Relaxed structures: Fm-3m Pb(110) on Fm-3m PbSe(110)

3 cells of Pb(110) on 2 of PbSe(110), with [1-1-2] along [001]; the film is strained by +1.1% and +1.1% in the plane and −1.3% along its normal. The learned potential PET-MAD placed the film on the substrate, for up to three pairs of terminations. DFT then relaxed up to 6 Å on each side of the interface, with the rest of the substrate held and the rest of the film rigid, and the same atoms of each slab alone.

The interface (Pb43Se22), relaxed in r2SCAN+rVV10:
65
Lattice="0 6.145 0 -8.6904 0 0 0 0 48" pbc="T T F"
Se -4.348 2.986 6.827
Se -0.003 2.986 6.827
Pb -8.689 0.197 6.864
Pb -4.343 0.197 6.864
Pb -6.521 3.083 8.77
Pb -2.175 3.083 8.77
Se -6.516 6.138 8.794
Se -2.171 6.138 8.794
Pb -8.689 0.026 11.178
Pb -4.344 0.026 11.178
Se -8.688 3.039 11.179
Se -4.343 3.039 11.179
Se -6.518 0 13.26
Se -2.173 0 13.26
Pb -6.518 3.072 13.26
Pb -2.173 3.072 13.26
Pb -4.345 0 15.433
Pb 0 0 15.433
Se -4.345 3.072 15.433
Se 0 3.072 15.433
Se -6.518 0 17.605
Se -2.173 0 17.605
Pb -6.518 3.072 17.605
Pb -2.173 3.072 17.605
Pb -4.345 0 19.778
Pb 0 0 19.778
Se -4.345 3.072 19.778
Se 0 3.072 19.778
Se -6.518 0 21.95
Se -2.173 0 21.95
Pb -6.518 3.072 21.95
Pb -2.173 3.072 21.95
Pb -4.362 0.017 24.091
Se -4.335 3.055 24.082
Se -0.009 3.078 24.082
Pb -8.673 6.114 24.093
Pb -2.174 3.061 26.317
Pb -6.516 3.059 26.359
Se -6.516 6.131 26.351
Se -2.169 6.134 26.38
Pb -0.028 0.127 28.422
Se -4.336 3.056 28.368
Se -0.009 3.061 28.365
Pb -4.309 5.983 28.42
Pb -5.03 2.161 31.091
Pb -7.97 3.905 31.086
Pb -2.16 6.101 31.119
Pb -7.948 0.902 32.516
Pb -2.153 3.029 32.548
Pb -5.053 5.159 32.531
Pb -2.147 6.102 34.342
Pb -5.135 1.982 34.473
Pb -7.854 4.075 34.472
Pb -7.945 0.982 36.155
Pb -2.151 3.03 36.155
Pb -5.048 5.078 36.155
Pb -5.045 2.005 37.869
Pb -7.942 4.053 37.869
Pb -2.149 6.101 37.869
Pb -7.951 0.981 39.695
Pb -2.157 3.03 39.695
Pb -5.054 5.078 39.695
Pb -5.045 2 41.14
Pb -7.942 4.049 41.14
Pb -2.148 6.097 41.14

The strained slab of Fm-3m Pb(110) alone (Pb21), relaxed in r2SCAN+rVV10:
21
Lattice="0 6.145 0 -8.6904 0 0 0 0 23.04" pbc="T T F"
Pb -5.04 1.997 6.575
Pb -7.934 4.045 6.575
Pb -2.143 6.093 6.575
Pb -7.935 0.971 7.945
Pb -2.141 3.02 7.943
Pb -5.037 5.069 7.945
Pb -5.03 1.992 9.787
Pb -7.928 4.04 9.787
Pb -2.134 6.088 9.787
Pb -7.93 0.969 11.535
Pb -2.136 3.018 11.535
Pb -5.033 5.066 11.535
Pb -5.031 1.992 13.249
Pb -7.927 4.041 13.249
Pb -2.134 6.089 13.249
Pb -7.936 0.969 15.074
Pb -2.142 3.017 15.074
Pb -5.039 5.066 15.074
Pb -5.03 1.988 16.52
Pb -7.927 4.036 16.52
Pb -2.133 6.085 16.52
